Relaxed point defects in ZrLu2O5 (P-1)

Each is one defect in a periodic cell, named by the atoms that it adds and removes. Nearby atoms may have rearranged, and its site needn't be the most stable one. Unless it was free, the lattice is the bulk crystal's, which may come from another functional.

One O vacancy (Lu16O39Zr8, charge +1, atomic moments summing to 0.4 μB), loosely relaxed in r2SCAN:
63
Lattice="0.0733 -3.7293 8.908 6.3398 7.3392 0.0062 -6.4241 7.4121 -0.0679" pbc="T T T"
Zr 0 -0.002 0.015
Zr -0.012 3.674 -0.014
Zr -0.056 7.376 -0.024
Lu 3.406 9.237 0.03
Zr -0.08 11.037 -0.043
O 1.87 10.698 0.425
O -0.726 1.83 0.497
O -0.87 9.205 0.468
O 1.952 3.368 0.591
O 1.985 7.591 0.675
O -4.346 7.696 0.702
O -3.162 5.389 2.048
O -0.438 7.17 1.965
O -0.232 -0.206 2.076
O 3.283 5.462 2.071
O -0.253 3.822 2.208
O -0.261 11.123 2.173
O 3.358 9.322 2.265
Zr -4.319 7.298 2.729
Lu 1.925 10.982 2.734
Lu 1.905 3.831 2.823
Zr 2.283 7.396 2.754
Lu -0.956 1.697 2.932
Lu -1.034 9.059 2.91
Lu 5.24 5.5 3.141
Lu -1.225 5.588 3.07
O 1.24 1.575 3.623
O 1.061 8.877 3.621
O -5.255 5.786 3.662
O 1.174 5.859 3.657
O -2.528 7.455 3.791
O 3.981 7.297 3.922
O -3.916 3.684 4.889
O 2.371 3.694 4.958
O -1.091 2.165 5.133
O -1.155 9.521 5.142
O 5.252 5.067 5.25
O -1.175 5.214 5.173
Lu -5.245 5.46 5.753
Lu 1.116 5.489 5.766
Lu 1.006 9.331 5.806
Lu 1.021 1.99 5.857
Zr -2.223 3.627 6.026
Lu -1.991 7.42 6.012
Lu -1.943 -0.032 6.086
Zr 4.078 3.584 6.075
O -3.371 1.604 6.563
O 2.999 1.646 6.598
O 0.216 7.302 6.643
O 0.268 -0.133 6.679
O -3.288 5.68 6.726
O 3.098 5.594 6.763
O -5.765 3.815 6.938
O 0.419 3.851 6.893
O -2.014 3.436 8.103
O 4.419 3.404 8.161
O -1.953 7.619 8.301
O -1.886 0.226 8.39
O 0.754 1.794 8.528
O 0.705 9.16 8.687
Lu -3.406 1.747 8.778
Lu 2.975 1.732 8.816
Lu -2.931 5.57 8.83

One Lu vacancy (Lu15O40Zr8, charge -3), relaxed in r2SCAN:
63
Lattice="0.0733 -3.7293 8.908 6.3398 7.3392 0.0062 -6.4241 7.4121 -0.0679" pbc="T T T"
Lu -3.027 9.26 0.033
Lu 3.416 9.266 0.047
Zr -0.02 3.717 0.206
O -0.712 1.832 0.31
O 1.916 3.353 0.282
O -0.793 9.221 0.286
O 1.894 10.778 0.504
O -4.432 7.573 0.593
O 1.914 7.694 0.669
O -0.587 7.193 1.895
O -0.343 -0.178 1.974
O 3.385 5.761 1.994
O -3.101 5.451 2.053
O -0.341 11.132 2.137
O -0.445 3.774 2.203
O -3.005 9.103 2.166
O 3.432 9.334 2.271
Zr -4.108 7.413 2.72
Zr 2.373 7.431 2.767
Lu 1.903 11.038 2.773
Lu -0.882 1.708 3.02
Lu -1.06 9.043 2.952
Lu 5.235 5.549 3.122
Lu -1.131 5.597 3.115
O -5.248 5.716 3.582
O 1.108 9.037 3.594
O 1.076 6.26 3.774
O 1.101 1.132 3.91
O -2.451 7.282 3.975
O 4.039 7.354 3.993
O -3.884 3.696 4.913
O 2.369 3.641 5.096
O -1.096 2.205 5.163
O 5.205 5.07 5.219
O -1.125 5.161 5.189
O -1.154 9.489 5.158
Lu 1.162 5.41 5.701
Lu -5.242 5.529 5.708
Lu 1.01 9.346 5.816
Lu 1.033 1.945 5.918
Lu -1.912 -0.024 6.136
Zr 4.064 3.561 6.076
Zr -2.208 3.659 6.079
Lu -1.964 7.352 6.088
O 0.236 -0.117 6.622
O -3.367 1.617 6.567
O 3.024 1.56 6.636
O -3.253 5.633 6.722
O 0.226 7.224 6.659
O 3.084 5.642 6.799
O 0.486 11.208 6.843
O 0.333 3.844 6.882
O -2.036 3.415 8.14
O 4.355 3.397 8.157
O -1.892 0.257 8.4
O -1.926 7.652 8.386
O 0.709 9.156 8.408
O 0.735 1.798 8.475
Lu -3.42 1.766 8.791
Zr -0.026 10.998 8.818
Lu 2.933 1.663 8.868
Zr 0.036 3.654 8.871
Zr 0.011 7.316 8.852

One Zr vacancy (Lu16O40Zr7, charge -3, atomic moments summing to 0.9 μB), relaxed in r2SCAN:
63
Lattice="0.0733 -3.7293 8.908 6.3398 7.3392 0.0062 -6.4241 7.4121 -0.0679" pbc="T T T"
Zr -0.031 3.514 -0.002
Lu 3.398 9.227 0.016
Lu -2.925 9.284 0.065
O -0.702 9.271 0.254
O 1.939 3.349 0.493
O 1.866 10.77 0.471
O -0.834 1.783 0.562
O -3.953 7.52 0.816
O 1.911 7.623 0.802
O -0.622 7.187 1.913
O -3.078 5.217 2.106
O 3.317 5.457 2.051
O 0.016 -0.138 2.196
O -0.174 3.792 2.222
O -0.26 11.179 2.168
O 3.343 9.357 2.299
O -2.929 9.616 2.264
Zr -4.272 7.418 2.736
Lu -0.905 1.699 2.828
Lu 2.023 3.729 2.797
Zr 2.293 7.44 2.81
Lu 1.911 10.972 2.767
Lu 5.29 5.607 3.045
Lu -1.056 9.021 2.982
Lu -1.187 5.547 3.077
O 1.214 1.635 3.698
O -5.181 5.806 3.713
O 1.166 5.907 3.661
O 1.082 8.852 3.692
O -2.498 7.306 3.888
O 4.034 7.35 3.875
O -4.042 3.671 4.968
O 2.49 3.714 4.956
O 5.17 5.216 5.127
O -1.222 9.383 5.146
O -1.089 2.169 5.151
O -1.176 5.114 5.184
Lu -5.302 5.412 5.797
Lu 1.179 5.473 5.768
Lu 1.048 1.997 5.864
Zr -2.301 3.58 6.034
Lu -2.032 7.291 6.048
Lu 0.897 9.322 6.018
Lu -1.919 0.048 6.076
Zr 4.267 3.602 6.108
O -3.35 1.663 6.545
O 2.924 1.408 6.58
O 0.165 7.228 6.622
O -0.023 11.156 6.645
O 0.252 -0.16 6.676
O 3.069 5.805 6.74
O -3.328 5.563 6.794
O 0.612 3.832 6.93
O -1.919 3.397 8.042
O 3.947 3.501 8.029
O 0.828 9.234 8.283
O -1.873 0.249 8.375
O -1.947 7.672 8.352
O 0.695 1.748 8.586
Lu 2.917 1.737 8.78
Lu -3.405 1.792 8.829
Zr 0.023 7.505 8.847
Zr 0.032 3.645 8.876

One interstitial Lu atom (Lu17O40Zr8, charge +3), relaxed in r2SCAN:
65
Lattice="0.0733 -3.7293 8.908 6.3398 7.3392 0.0062 -6.4241 7.4121 -0.0679" pbc="T T T"
Zr -0.074 3.664 0.067
Lu -3.02 9.305 0.09
Lu 3.374 9.277 0.086
O -0.779 9.253 0.33
O 1.878 10.783 0.428
O -0.743 1.813 0.524
O 1.924 3.447 0.505
O -4.403 7.62 0.615
O 1.929 7.657 0.717
O -0.638 7.186 1.893
O -0.182 -0.247 2.045
O -3.187 5.416 2.035
O 3.297 5.559 1.97
O -0.238 11.227 2.013
O -0.241 3.801 2.261
O 3.403 9.377 2.294
O -2.94 9.648 2.301
Zr -4.436 7.064 2.635
Lu -0.808 9.208 2.609
Lu 1.955 4.039 2.656
Lu 1.936 10.998 2.742
Zr 2.316 7.463 2.755
Lu -0.935 1.682 3.008
Lu 5.194 5.516 3.1
Lu -1.223 5.592 3.098
O -5.33 5.608 3.597
O 1.131 5.937 3.598
O 1.099 8.92 3.608
O 1.171 1.237 3.931
O 4.006 7.332 3.882
O -2.732 7.178 4.019
Lu 3.182 1.823 4.435
O 2.719 3.893 4.767
O -4.043 3.698 4.943
O -1.215 9.764 4.907
O -1.137 2.123 5.204
O -1.172 5.118 5.212
O 5.292 5.414 5.228
Lu 1.193 5.444 5.712
Lu -5.237 5.508 5.726
Lu 0.904 9.349 5.814
Lu -1.98 0.027 6.08
Zr -2.346 3.582 6.057
Lu -1.977 7.023 6.143
Lu 0.759 1.813 6.218
Zr 4.4 3.953 6.189
O 2.904 1.459 6.512
O -3.436 1.654 6.526
O 0.214 7.234 6.559
O 0.198 -0.202 6.811
O -3.329 5.503 6.836
O 3.148 5.611 6.788
O 0.144 11.269 6.778
O 0.587 3.848 6.905
O -1.972 3.386 8.092
O 4.372 3.428 8.215
O -1.957 7.611 8.294
O 0.716 9.224 8.309
O -1.916 0.248 8.392
O 0.726 1.789 8.488
Lu 2.98 1.748 8.719
Lu -3.404 1.761 8.731
Zr 0.036 7.375 8.759
Zr 6.402 3.618 8.905
Zr 0.018 3.66 8.857

One interstitial Zr atom (Lu16O40Zr9, charge +3, atomic moments summing to 0.6 μB), loosely relaxed in r2SCAN:
65
Lattice="0.0733 -3.7293 8.908 6.3398 7.3392 0.0062 -6.4241 7.4121 -0.0679" pbc="T T T"
Zr -0.055 3.602 0.032
Zr -0.116 11.265 -0.045
Zr -0.191 14.613 -0.035
Lu -3.021 9.25 0.081
Lu 3.342 9.315 0.078
O -0.763 9.29 0.35
O -0.777 1.777 0.508
O 1.933 3.407 0.544
O 1.844 10.84 0.451
O -4.395 7.56 0.604
O 1.925 7.679 0.742
O -0.638 7.171 1.884
O 3.274 5.55 1.987
O -0.091 -0.12 2.132
O -3.163 5.437 2.052
O -0.239 11.203 2.107
O -0.239 3.801 2.252
O 3.397 9.403 2.293
O -2.969 9.535 2.371
Zr -4.404 7.095 2.61
Lu -0.786 9.18 2.607
Lu 1.933 4.031 2.669
Lu 1.941 11.013 2.749
Zr 2.317 7.47 2.764
Lu -0.94 1.733 2.989
Lu 5.236 5.583 3.031
Lu -1.199 5.578 3.091
O -5.29 5.647 3.6
O 1.135 5.918 3.616
O 1.093 8.897 3.62
O 4.019 7.361 3.856
O 1.257 1.328 3.976
O -2.7 7.254 4.04
Zr 3.203 1.817 4.464
O 2.717 3.802 4.77
O -4.068 3.687 4.945
O -1.276 9.744 4.879
O -1.108 2.133 5.197
O -1.175 5.097 5.207
O 5.29 5.434 5.17
Lu -5.262 5.465 5.729
Lu 1.159 5.492 5.74
Lu 0.906 9.33 5.838
Zr -2.368 3.56 6.049
Lu -1.958 0.04 6.051
Lu 0.747 1.83 6.243
Zr 4.405 4.006 6.185
Lu -1.973 6.972 6.155
O 2.908 1.431 6.454
O -3.394 1.654 6.488
O 0.172 7.252 6.546
O 3.148 5.645 6.746
O 0.22 -0.212 6.799
O -3.348 5.456 6.837
O 0.061 11.244 6.758
O 0.651 3.858 6.922
O -1.945 3.399 8.077
O 0.834 9.234 8.139
O 4.28 3.463 8.171
O -2.02 7.548 8.261
O -1.898 0.24 8.376
O 0.736 1.779 8.51
Lu 3.001 1.739 8.739
Lu -3.38 1.758 8.722
Zr 0.038 3.689 8.859

O in place of one Lu atom (Lu15O41Zr8, charge +1), loosely relaxed in r2SCAN:
64
Lattice="0.0733 -3.7293 8.908 6.3398 7.3392 0.0062 -6.4241 7.4121 -0.0679" pbc="T T T"
Zr 0.096 3.681 0.013
Lu -2.824 9.215 0.014
Lu 3.453 9.276 0.122
O -0.598 1.817 0.46
O 1.94 10.763 0.458
O 2.029 3.292 0.709
O -4.321 7.658 0.716
O 1.922 7.626 0.787
O -1.012 7.176 1.601
O -0.222 11.287 1.912
O -0.241 -0.315 2.002
O -3.255 5.343 2.115
O 3.217 5.438 2.127
O -0.28 3.881 2.191
O 3.427 9.356 2.291
Zr -4.406 7.12 2.748
Zr 2.289 7.448 2.845
O -2.187 10.233 2.762
Lu 1.855 10.881 2.778
Lu -0.895 1.649 2.91
Lu 1.843 3.871 2.87
Lu 5.165 5.428 3.135
Lu -1.277 5.711 3.057
O 1.307 1.568 3.533
O -1.669 9.281 3.502
O -5.399 5.658 3.697
O 1.043 5.92 3.661
O 1.2 8.867 3.722
O 4.037 7.294 3.893
O -2.87 7.201 4.079
O -1.264 9.713 4.722
O -3.888 3.689 4.969
O 2.387 3.745 4.986
O -1.014 2.002 5.088
O -1.239 5.217 5.189
O 5.13 5.207 5.269
Lu 1.144 1.89 5.835
Lu -5.238 5.366 5.781
Lu 0.964 5.436 5.804
Lu 1.101 9.285 5.838
Zr -2.088 3.497 6.021
Lu -1.853 -0.046 6.064
Lu -2.071 7.219 6.126
Zr 4.041 3.793 6.229
O -3.284 1.557 6.543
O 0.141 7.384 6.471
O 3.22 1.735 6.583
O 0.359 -0.17 6.671
O 0.268 3.635 6.712
O 0.1 11.068 6.722
O 3.021 5.536 6.859
O -3.37 5.637 6.911
O -2.038 3.402 8.041
O 4.373 3.47 8.327
O 0.891 9.213 8.326
O -1.792 0.199 8.39
O 0.922 1.769 8.42
O -1.931 7.62 8.409
O -0.477 5.498 8.504
Lu -3.293 1.743 8.808
Zr -6.299 3.65 8.819
Zr 0.086 7.381 8.78
Lu 3.053 1.741 8.881
Zr 0.069 3.616 8.862

O in place of one Lu atom (Lu15O41Zr8, charge -1), loosely relaxed in r2SCAN:
64
Lattice="0.0733 -3.7293 8.908 6.3398 7.3392 0.0062 -6.4241 7.4121 -0.0679" pbc="T T T"
Lu 2.9 5.563 0.014
Lu -2.87 9.221 -0.004
Lu 3.404 9.321 0.032
O 0.604 5.508 0.339
O -0.712 1.868 0.507
O 1.915 10.857 0.451
O 1.994 3.273 0.582
O -4.386 7.628 0.572
O 1.979 7.673 0.692
O -0.315 11.321 1.909
O -0.546 7.36 1.956
O -0.19 -0.222 2.053
O 3.28 5.412 2.114
O -3.149 5.527 2.119
O -0.336 3.783 2.239
O -2.627 8.488 2.193
O 3.342 9.4 2.23
Lu 1.815 3.889 2.748
Zr -4.457 7.239 2.704
Lu 1.772 10.96 2.74
Zr 2.226 7.539 2.808
O -1.37 8.235 2.843
Lu -0.988 1.704 2.879
Lu -1.134 5.552 2.989
Lu 5.203 5.494 3.138
O 1.21 1.73 3.291
O -5.375 5.601 3.561
O 1.103 5.894 3.605
O 1.213 8.932 3.751
O 3.961 7.348 3.877
O -3.789 7.388 4.696
O 2.461 3.683 4.82
O -3.861 3.755 4.878
O -1.126 5.05 5.032
O -1.006 2.057 5.108
O 5.152 5.219 5.271
Lu 1.235 1.826 5.5
O -1.206 9.568 5.493
Lu -4.948 5.631 5.648
Lu 1.025 5.447 5.735
Lu 0.941 9.402 5.878
Lu -1.916 0 6.048
Zr -2.2 3.559 6.009
Zr 4.075 3.687 6.125
Lu -2.083 7.61 6.123
O -3.329 1.674 6.534
O 0.177 7.282 6.511
O 0.35 -0.039 6.712
O 2.907 1.827 6.787
O 0.564 3.605 6.806
O -3.08 5.544 6.802
O 2.987 5.648 6.782
O -5.793 4.098 6.886
O -1.92 3.344 8.118
O 4.409 3.5 8.237
O -1.846 0.245 8.345
O -1.976 7.712 8.337
O 0.745 9.227 8.266
Zr 0.09 3.649 8.722
Zr 0.125 -0.084 8.804
Lu -3.389 1.776 8.772
Zr -6.291 3.735 8.764
O -0.578 5.497 8.839
Zr 0.006 7.402 8.832

O in place of one Lu atom (Lu15O41Zr8, charge -3), loosely relaxed in r2SCAN:
64
Lattice="0.0733 -3.7293 8.908 6.3398 7.3392 0.0062 -6.4241 7.4121 -0.0679" pbc="T T T"
Zr -0.106 7.341 -0.011
Zr -6.183 7.602 -0.021
Zr -0.103 11.124 -0.043
O 0.705 5.434 0.073
Lu 3.323 9.297 0.072
O 2.011 3.042 0.345
O -0.483 9.241 0.405
O 1.905 10.927 0.513
O -0.919 1.85 0.594
O 2.048 7.618 0.782
O -4.352 7.352 0.874
O 5.772 7.078 1.868
O -0.331 7.214 2.025
O 3.244 5.215 2.057
O -2.952 5.374 2.136
O -0.124 3.694 2.222
O -0.253 11.192 2.23
O 3.281 9.467 2.347
O -3.013 9.321 2.47
Lu 2.041 3.516 2.76
Zr -3.922 7.423 2.83
Zr 2.135 7.46 2.823
Lu 1.941 11.152 2.8
Lu -1.034 1.657 2.907
Lu -0.983 9.097 2.88
Lu -0.978 5.516 3.125
Lu 5.154 5.539 3.089
O 1.105 1.433 3.644
O -5.164 5.964 3.686
O 1.196 5.915 3.753
O 1.062 8.881 3.766
O 3.889 7.31 3.877
O -2.213 7.253 3.982
O 2.471 3.682 4.899
O -4.109 3.679 4.972
O -0.891 4.748 5.119
O -1.179 2.092 5.155
O 5.202 5.264 5.208
O -1.211 9.591 5.155
Lu 0.997 1.997 5.756
Lu 1.146 5.411 5.816
Lu -5.175 5.577 5.823
Lu -1.967 0.085 6.044
Lu 0.895 9.39 5.958
Zr -2.342 3.652 6.062
Zr 4.195 3.732 6.095
Lu -2.026 7.47 6.173
O -3.077 5.627 6.383
O 0.221 0.049 6.611
O 2.875 1.529 6.635
O -3.423 1.668 6.581
O 0.181 7.206 6.659
O 3.081 5.699 6.776
O 0.211 11.297 6.823
O 0.827 3.715 7.077
O -1.849 3.255 8.037
O 4.295 3.537 8.106
O 1.432 -1.682 8.343
O -1.881 0.237 8.342
O 0.744 9.277 8.325
O -1.82 7.985 8.362
Zr 0.046 -0.141 8.817
Lu -3.389 1.782 8.828
Lu 2.998 1.91 8.822

O in place of one Lu atom (Lu15O41Zr8, charge -5), relaxed in r2SCAN:
64
Lattice="0.0733 -3.7293 8.908 6.3398 7.3392 0.0062 -6.4241 7.4121 -0.0679" pbc="T T T"
Zr 6.331 7.335 0.02
Lu -2.918 9.23 -0.026
Zr 0.041 11.031 0.031
Zr 0.08 3.697 0.11
O 2.024 3.317 0.218
O -0.665 9.183 0.414
O -4.41 7.643 0.529
O 1.998 10.766 0.506
O 1.937 7.641 0.686
O -0.571 7.045 1.85
O -0.325 0.029 1.997
O -3.105 5.56 1.972
O 3.523 5.733 1.966
O -0.208 3.734 2.079
O -2.906 9.086 2.119
O 3.559 9.164 2.107
O -0.289 11.189 2.122
Zr 2.458 7.389 2.716
Zr -4.068 7.466 2.724
Lu -4.123 3.687 2.815
Lu -0.934 8.973 2.823
Lu 5.363 5.634 3.099
Lu -0.916 1.895 3.234
Lu -1.083 5.462 3.181
O 1.226 8.986 3.514
O -5.18 5.824 3.614
O 1.156 6.198 3.732
O -2.179 3.668 3.783
O 1.171 1.253 3.907
O -2.404 7.221 3.953
O 4.09 7.399 4.034
O -4.271 3.69 5.038
O -1.114 9.405 5.028
O 2.557 3.659 5.105
O 5.259 5.053 5.134
O -0.964 5.268 5.377
O -0.957 2.142 5.463
Lu -5.363 5.457 5.733
Lu 1.319 5.464 5.712
Zr -2.355 3.696 5.837
Lu 0.975 9.292 5.763
Lu 1.186 1.987 5.96
Zr 4.252 3.501 6.075
Lu -1.867 7.266 6.058
Lu -1.823 0.125 6.178
O -3.371 1.707 6.524
O 0.322 -0.097 6.599
O 3.174 1.522 6.629
O -3.281 5.576 6.648
O 0.349 7.273 6.68
O 3.209 5.754 6.765
O 0.195 11.057 6.798
O 0.712 3.919 6.979
O -1.947 3.485 8.038
O 4.333 3.356 8.204
O -1.831 7.541 8.345
O -1.811 0.402 8.415
O 0.868 1.774 8.395
O 0.737 9.169 8.549
O -0.583 -1.863 8.745
Lu 3.033 1.602 8.848
Lu -3.363 1.854 8.759
Zr 0.045 3.584 8.824
Lu 3.521 5.481 8.878

O in place of one Lu atom (Lu15O41Zr8, charge -2, atomic moments summing to 0.9 μB), loosely relaxed in r2SCAN:
64
Lattice="0.0733 -3.7293 8.908 6.3398 7.3392 0.0062 -6.4241 7.4121 -0.0679" pbc="T T T"
Lu -2.832 9.235 0.033
Lu 3.426 9.339 0.026
O -0.723 1.862 0.532
O 1.929 10.88 0.472
O 1.986 3.233 0.639
O -4.366 7.661 0.626
O 2.078 7.663 0.572
O -0.048 7.102 1.858
O -0.359 11.285 1.902
O -0.214 -0.231 2.054
O -0.329 3.932 2.148
O 3.216 5.386 2.084
O -3.155 5.603 2.138
O 3.294 9.403 2.212
O -2.701 8.57 2.432
Zr -4.525 7.233 2.738
Zr 2.055 7.495 2.724
Lu 1.777 3.867 2.788
Lu 1.774 10.95 2.765
Lu -1.062 1.692 2.881
Lu -1.128 5.726 3.004
Lu 5.141 5.491 3.116
O -1.646 8.23 3.23
O 1.128 1.731 3.337
O -5.419 5.566 3.563
O 1.16 5.854 3.736
O 1.19 8.951 3.743
O 3.905 7.338 3.838
O -3.86 7.375 4.724
O 2.445 3.643 4.853
O -3.781 3.769 4.878
O -1.055 2.064 5.073
O -1.204 5.25 5.077
O 5.117 5.177 5.225
O -1.15 9.555 5.488
Lu 1.188 1.811 5.578
Lu -4.946 5.61 5.645
Lu 1.018 5.442 5.804
Lu 0.993 9.402 5.878
Lu -1.952 -0.017 6.008
Zr -2.103 3.603 6.06
Zr 4.09 3.637 6.105
Lu -2.047 7.555 6.067
O 0.228 7.324 6.528
O -3.294 1.707 6.567
O 0.272 -0.138 6.658
O 2.974 1.814 6.728
O 0.351 3.621 6.704
O 2.994 5.646 6.789
O -5.769 4.082 6.879
O -3.112 5.543 6.872
O -1.923 3.373 8.209
O 4.473 3.493 8.202
O -1.956 7.679 8.304
O 0.77 9.248 8.305
O -1.835 0.262 8.353
O 0.879 1.737 8.626
Zr 0.136 -0.076 8.789
Lu -3.375 1.791 8.792
Zr 0.128 3.619 8.794
Zr -6.263 3.763 8.762
O -0.521 5.502 8.758
Zr 0.025 7.413 8.833
Lu 3.045 1.833 8.862

O in place of one Lu atom (Lu15O41Zr8, charge -4, atomic moments summing to 0.9 μB), loosely relaxed in r2SCAN:
64
Lattice="0.0733 -3.7293 8.908 6.3398 7.3392 0.0062 -6.4241 7.4121 -0.0679" pbc="T T T"
Lu 3.364 9.304 0.095
O -0.46 9.239 0.414
O 1.914 10.883 0.523
O 2.058 3.665 0.639
O -0.91 1.868 0.695
O 2.014 7.582 0.796
O -4.341 7.327 0.856
O -0.421 -0.204 1.934
O -0.566 7.12 1.906
O -3.009 5.287 2.164
O 3.323 5.459 2.166
O -0.289 11.191 2.206
O -0.091 3.715 2.301
O -3.083 9.379 2.393
O 3.305 9.415 2.381
Lu 2.072 3.664 2.819
Zr -4.05 7.413 2.814
Zr 2.309 7.437 2.821
Lu -1.034 9.047 2.795
Lu 1.907 11.079 2.802
Lu -0.961 1.695 2.958
Lu -1.057 5.495 3.123
Lu 5.285 5.587 3.157
O -5.208 5.891 3.689
O 1.173 5.959 3.697
O 1.035 8.827 3.664
O 1.131 1.434 3.765
O -2.327 7.275 3.931
O 4.006 7.367 3.953
O 2.523 3.745 4.95
O -4.106 3.617 4.973
O -1.231 9.51 5.027
O -1.136 2.18 5.21
O -0.948 4.899 5.157
O 5.191 5.246 5.256
Lu 1.204 5.442 5.78
Lu 1.02 1.994 5.89
Lu -5.276 5.437 5.855
Lu 0.916 9.263 5.874
Lu -1.92 0.072 6.119
Zr 4.266 3.609 6.135
Zr -2.339 3.69 6.068
Lu -2.032 7.428 6.126
O -3.155 5.645 6.369
O 0.275 0.006 6.548
O -3.419 1.62 6.592
O 3.006 1.664 6.638
O 0.178 7.211 6.628
O 0.041 11.034 6.683
O 3.087 5.73 6.831
O 0.74 3.826 7.016
O -1.893 3.285 8.027
O 1.166 -1.919 8.132
O 4.353 3.553 8.198
O -1.815 7.95 8.33
O -1.792 0.231 8.38
O 0.776 9.243 8.351
O 0.769 1.73 8.594
Zr 0.207 -0.262 8.792
Lu -3.364 1.758 8.845
Zr -6.181 3.854 8.817
Lu 3.003 1.869 8.876
Zr -0.054 3.605 8.86
Zr -0.019 7.399 8.859

O in place of one Zr atom (Lu16O41Zr7, charge -2), loosely relaxed in r2SCAN:
64
Lattice="0.0733 -3.7293 8.908 6.3398 7.3392 0.0062 -6.4241 7.4121 -0.0679" pbc="T T T"
Zr -0.036 3.526 0.023
Lu -3.379 5.555 -0.041
Lu 3.388 9.256 -0.012
Zr -0.1 11.148 0.008
Lu -2.952 9.281 0.08
O -0.706 9.28 0.168
O 1.872 10.884 0.394
O -0.853 1.809 0.517
O 1.943 3.37 0.465
O 1.882 7.636 0.785
O -3.91 7.522 0.883
O -0.703 7.191 1.849
O 3.308 5.5 2.05
O -3.069 5.194 2.128
O -0.226 11.179 2.127
O -0.003 -0.183 2.232
O -0.18 3.807 2.192
O -2.842 9.78 2.229
O 3.33 9.338 2.277
Lu -0.895 1.663 2.788
Lu 2.016 3.748 2.773
Zr -4.37 7.35 2.778
Zr 2.332 7.41 2.782
Lu 1.921 10.972 2.783
Lu -1.106 8.98 3.017
Lu -1.182 5.565 3.078
Lu 5.309 5.577 3.105
O 1.131 5.94 3.642
O 1.226 1.647 3.677
O 1.071 8.825 3.666
O -5.155 5.72 3.769
O 4.042 7.311 3.905
O -2.507 7.352 3.89
O 2.412 3.741 4.937
O -4.087 3.624 5.008
O -1.123 2.187 5.126
O 5.275 5.013 5.185
O -1.201 5.162 5.193
O -1.176 9.422 5.166
Lu -5.322 5.397 5.832
Lu 1.147 5.487 5.753
Lu 0.962 9.23 5.845
Lu 1 1.982 5.863
Zr -2.298 3.604 6.029
Lu -1.936 0.066 6.087
Zr 4.108 3.547 6.076
Lu -2.033 7.312 6.051
O 2.953 1.506 6.536
O 0.251 -0.152 6.623
O -3.37 1.646 6.583
O 0.198 7.279 6.639
O 3.063 5.804 6.695
O -3.343 5.584 6.797
O 0.556 3.842 6.891
O 0.034 11.034 6.923
O -1.929 3.409 8.024
O 3.907 3.54 8.009
O -1.931 7.736 8.33
O 0.821 9.375 8.317
O 0.187 10.697 8.348
O -1.856 0.28 8.357
O 0.711 1.757 8.499
Lu 2.92 1.77 8.775
Zr 0.043 3.62 8.851

O in place of one Zr atom (Lu16O41Zr7, charge -4), loosely relaxed in r2SCAN:
64
Lattice="0.0733 -3.7293 8.908 6.3398 7.3392 0.0062 -6.4241 7.4121 -0.0679" pbc="T T T"
Zr -0.078 7.293 -0.018
Lu -2.975 9.195 0.033
O -0.718 9.239 -0.016
Zr -0.094 11.198 -0.004
Lu 3.321 9.211 0.056
O 1.947 3.323 0.465
O 1.839 10.735 0.529
O -1.034 1.821 0.712
O 1.853 7.563 0.822
O -3.864 7.405 0.909
O -0.686 7.27 1.924
O -2.978 5.055 2.113
O 3.295 5.45 2.061
O -0.133 3.743 2.248
O -2.899 9.637 2.212
O -0.305 11.108 2.178
O -0.014 -0.13 2.287
O 3.25 9.297 2.377
Lu 2.01 3.708 2.759
Zr -4.359 7.378 2.772
Zr 2.255 7.433 2.846
Lu 1.885 10.947 2.816
Lu -0.948 1.691 2.858
Lu -1.126 5.517 3.04
Lu 5.287 5.595 3.064
Lu -1.121 9.027 3.125
O -5.114 5.684 3.649
O 1.232 1.653 3.695
O 1.127 5.903 3.668
O 1.023 8.812 3.78
O 3.984 7.288 3.896
O -2.51 7.349 3.956
O 2.432 3.734 4.933
O -4.096 3.636 5.057
O -1.103 4.985 5.114
O -1.135 2.127 5.156
O 5.229 5.192 5.163
O -1.175 9.606 5.271
Lu 1.002 1.969 5.84
Lu -5.229 5.469 5.779
Lu 1.075 5.457 5.77
Zr -2.306 3.567 6.034
Lu -1.939 0.026 6.052
Zr 4.087 3.738 6.127
Lu -2.042 7.377 6.101
Lu 0.904 9.352 6.134
O 0.262 -0.069 6.524
O 2.897 1.464 6.591
O -3.368 1.607 6.558
O 0.143 7.263 6.588
O -3.153 5.614 6.7
O 3.039 5.723 6.709
O 0.63 3.771 6.955
O 0.085 11.34 6.973
O -5.514 4.943 7.879
O -1.96 3.331 8.029
O 3.903 3.51 8.053
O -1.861 0.14 8.291
O 0.852 9.164 8.336
O -1.962 7.739 8.386
O 0.594 1.641 8.65
Zr 0.073 -0.463 8.773
Lu 2.853 1.744 8.806
Lu -3.38 1.689 8.859

O in place of one Zr atom (Lu16O41Zr7, charge -6), relaxed in r2SCAN:
64
Lattice="0.0733 -3.7293 8.908 6.3398 7.3392 0.0062 -6.4241 7.4121 -0.0679" pbc="T T T"
Lu -3.254 9.349 0.037
Lu 3.356 9.254 0.025
Zr -0.121 11.176 -0.025
O -0.821 9.203 0.282
O 1.795 10.702 0.529
O -1.01 1.847 0.719
O 1.988 3.672 0.723
O 1.873 7.568 0.791
O -3.845 7.399 0.939
O -0.615 7.094 1.905
O -3.045 5.02 2.103
O 3.389 5.563 2.084
O -0.328 11.159 2.188
O 0.002 -0.124 2.267
O -0.137 3.739 2.304
O -2.996 9.62 2.268
O 3.262 9.317 2.361
Zr -4.387 7.37 2.814
Zr 2.322 7.431 2.799
Lu 1.847 10.941 2.836
Lu -0.934 1.691 2.871
Lu 2.011 3.773 2.881
Lu -1.126 8.952 2.882
Lu -1.208 5.462 3.052
Lu 5.336 5.631 3.135
O 1.201 5.904 3.659
O 1.014 8.808 3.676
O 1.219 1.638 3.768
O -5.165 5.69 3.763
O -2.531 7.221 3.861
O 4.028 7.375 3.909
O -4.038 3.594 5.004
O 2.495 3.745 5.016
O -1.271 9.276 5.047
O -1.082 5.017 5.104
O -1.106 2.176 5.162
O 5.068 5.237 5.203
Lu 1.156 5.454 5.759
Lu 0.999 1.96 5.95
Zr -2.296 3.578 6.048
Lu -5.325 5.325 5.97
Lu -2.035 7.298 6.013
Lu 0.894 9.226 5.987
Lu -1.944 0.028 6.088
Zr 4.313 3.505 6.083
O 0.226 -0.077 6.457
O -0.073 10.969 6.501
O 2.956 1.446 6.585
O -3.381 1.628 6.562
O 0.1 7.183 6.626
O -3.091 5.514 6.664
O 2.929 5.927 6.799
O 0.565 3.86 6.951
O -1.934 3.252 8.034
O 3.938 3.56 7.999
O 1.239 -1.894 8.16
O -1.827 0.194 8.34
O 0.815 9.13 8.322
O 0.68 1.713 8.418
O -1.998 7.681 8.353
Zr 0.156 -0.392 8.845
Lu -3.412 1.695 8.845
Lu 2.903 1.81 8.814
Zr -0.049 3.579 8.859
